Relaxed structures from a DFT study of a (001) superlattice of rutile TiO2 and HfO2; 3 and 1 cation planes in turn, stress-free

They can include metastable forms, forms that only their symmetry keeps from distorting, and reference structures, such as a clean host or a free molecule. Many lattices were held, and may come from another functional. Learned potentials proposed many of the starting structures, and made any amorphous part.

A crystal, started in the rutile structure (HfTi3O8), loosely relaxed in PBEsol with the lattice free:
{"group": "Cm", "cell": {"a": 6.618, "b": 6.541, "c": 6.045, "beta": 90.05}, "sites": [["Hf", "2a", 0.0029, 0.5, 0.2482], ["O", "2a", 0.19, 0, 0.2475], ["O", "2a", 0.1993, 0, 0.7496], ["O", "2a", 0.3087, 0.5, 0.7488], ["O", "2a", 0.3151, 0.5, 0.251], ["O", "4b", 0.0035, 0.2994, 0.5126], ["O", "4b", 0.0039, 0.3005, 0.9849], ["Ti", "2a", 0.0114, 0.5, 0.7485], ["Ti", "2a", 0.012, 0, 0.9742], ["Ti", "2a", 0.4997, 0.5, 0.485]]}

A crystal, started in the rutile structure (HfTi3O8), relaxed in PBEsol with the lattice free:
{"group": "Imma", "cell": {"a": 6.524, "b": 12.078, "c": 6.667}, "sites": [["Hf", "4a", 0, 0, 0], ["O", "4e", 0, 0.25, 0.3075], ["O", "4e", 0, 0.25, 0.6918], ["O", "8h", 0, 0.0016, 0.6875], ["O", "16j", 0.2001, 0.132, 0.0024], ["Ti", "4e", 0, 0.25, 0.0329], ["Ti", "8h", 0, 0.127, 0.5186]]}

A crystal, started in the rutile structure (HfTi3O8), relaxed in r2SCAN+rVV10 with the lattice free:
{"group": "Imma", "cell": {"a": 6.518, "b": 12.112, "c": 6.641}, "sites": [["Hf", "4a", 0, 0, 0], ["O", "4e", 0, 0.25, 0.3066], ["O", "4e", 0, 0.25, 0.6932], ["O", "8h", 0, 0.0016, 0.6874], ["O", "16j", 0.2002, 0.1318, 0.0022], ["Ti", "4e", 0, 0.25, 0.0291], ["Ti", "8h", 0, 0.1272, 0.5171]]}

A crystal, started in the rutile structure (HfTi3O8), relaxed in LDA with the lattice free:
{"group": "Imma", "cell": {"a": 6.48, "b": 11.99, "c": 6.584}, "sites": [["Hf", "4a", 0, 0, 0], ["O", "4e", 0, 0.25, 0.3071], ["O", "4e", 0, 0.25, 0.6944], ["O", "8h", 0, 0.0007, 0.6871], ["O", "16j", 0.2006, 0.1321, 0.0014], ["Ti", "4e", 0, 0.25, 0.0268], ["Ti", "8h", 0, 0.1272, 0.516]]}
